Relaxed structures: Pm-3m CuAu3(111) on P63/mmc V2AlC(0001)

1 cell of CuAu3(111) on 4 of V2AlC(0001), with [1-10] along [11-20]; the film is strained by +1.8% and +1.8% in the plane and −1.8% along its normal. The learned potential PET-MAD placed the film on the substrate, for up to three pairs of terminations. DFT then relaxed up to 6 Å on each side of the interface, with the rest of the substrate held and the rest of the film rigid, and the same atoms of each slab alone.

The interface (8 Al, 15 Au, 8 C, 5 Cu and 16 V atoms), relaxed in r2SCAN+rVV10:
52
Lattice="5.7595 0 0 -2.8797 4.9878 0 0 0 35.84" pbc="T T F"
Al 0.002 1.667 6.798
Al 2.881 1.667 6.798
Al -1.438 4.161 6.798
Al 1.441 4.161 6.798
V 1.441 0.833 9.002
V 4.32 0.833 9.002
V 0.001 3.327 9.002
V 2.881 3.327 9.002
C 0 0.004 10.125
C 2.88 0.004 10.125
C -1.44 2.497 10.125
C 1.44 2.497 10.125
V 0 1.665 11.258
V 2.88 1.665 11.258
V -1.44 4.159 11.258
V 1.44 4.159 11.258
Al 1.44 0.831 13.406
Al 4.32 0.831 13.406
Al 0 3.325 13.406
Al 2.88 3.325 13.406
V -0.006 1.666 15.57
V 2.883 1.666 15.57
V -1.441 4.153 15.571
V 1.44 4.157 15.559
C 0.001 0.001 16.681
C 2.879 0.001 16.681
C -1.439 2.494 16.709
C 1.439 2.493 16.681
V 1.441 0.831 17.772
V 4.321 0.81 17.777
V 0.019 3.335 17.777
V 2.865 3.334 17.778
Au -0.026 1.678 19.944
Au 2.881 1.677 19.942
Au -1.453 4.148 19.941
Cu 1.428 4.162 19.921
Au 1.441 2.491 22.216
Cu 4.32 2.492 22.235
Au -2.879 4.986 22.215
Au -0.003 4.987 22.218
Cu 1.456 0.82 24.472
Au 4.336 0.82 24.472
Au 0.017 3.313 24.472
Au 2.896 3.313 24.472
Au 0.028 1.643 26.72
Au 2.885 1.648 26.719
Cu 1.442 4.144 26.746
Au -1.422 4.157 26.721
Cu -1.421 2.481 28.871
Au 1.45 2.515 29.037
Au 0.047 4.968 29.037
Au 2.872 4.955 29.032

The strained slab of Pm-3m CuAu3(111) alone (15 Au and 5 Cu atoms), relaxed in r2SCAN+rVV10:
20
Lattice="5.7595 0 0 -2.8797 4.9878 0 0 0 22.4" pbc="T T F"
Au -0.033 1.673 6.671
Au 2.908 1.672 6.668
Au -1.444 4.113 6.668
Cu 1.432 4.152 6.833
Cu 4.307 2.492 8.941
Au 0 0.002 8.954
Au 2.858 0.003 8.962
Au 1.432 2.48 8.954
Cu 1.438 0.825 11.197
Au 4.318 0.825 11.197
Au -0.002 3.319 11.197
Au 2.878 3.319 11.197
Au 0.009 1.648 13.445
Au 2.867 1.653 13.444
Au -1.44 4.162 13.447
Cu 1.423 4.15 13.472
Cu 4.32 2.486 15.596
Au 1.432 2.52 15.762
Au 0.029 4.973 15.763
Au 2.854 4.96 15.758

The interface (8 Al, 15 Au, 8 C, 5 Cu and 16 V atoms), relaxed in r2SCAN+rVV10:
52
Lattice="5.7595 0 0 -2.8797 4.9878 0 0 0 35.84" pbc="T T F"
V -0.001 1.661 6.901
V 2.879 1.661 6.901
V -1.441 4.155 6.901
V 1.439 4.155 6.901
C -1.44 2.493 7.965
C 1.44 2.493 7.965
C -2.879 4.987 7.965
C 0 4.987 7.965
V 1.442 0.831 9.1
V 4.322 0.831 9.1
V 0.002 3.325 9.1
V 2.882 3.325 9.1
Al 0 1.663 11.251
Al 2.88 1.663 11.251
Al -1.44 4.157 11.251
Al 1.44 4.157 11.251
V 1.44 0.83 13.397
V 4.319 0.831 13.398
V 0 3.324 13.398
V 2.88 3.324 13.397
C -1.439 2.492 14.527
C 1.441 2.492 14.525
C -2.878 4.986 14.523
C 0.001 4.986 14.526
V 0.003 1.656 15.648
V 2.881 1.661 15.648
V -1.441 4.156 15.649
V 1.446 4.155 15.648
Al 0.003 3.322 17.746
Al 1.458 0.838 17.772
Al 4.305 0.838 17.771
Al 2.881 3.304 17.772
Au 0.003 1.643 19.817
Au -1.45 4.16 19.823
Au 1.457 4.159 19.818
Cu 2.882 1.658 19.876
Au -1.438 2.496 22.132
Au 1.429 2.496 22.13
Au -0.005 4.979 22.133
Cu 5.751 0 22.153
Au 1.431 0.833 24.382
Au 4.311 0.833 24.382
Cu -0.009 3.327 24.382
Au 2.871 3.327 24.382
Au -0.008 1.676 26.631
Au -1.438 4.15 26.63
Au 1.42 4.155 26.629
Cu 2.856 1.664 26.656
Cu 5.753 0 28.78
Au 2.865 0.034 28.946
Au 1.462 2.487 28.947
Au 4.287 2.474 28.942
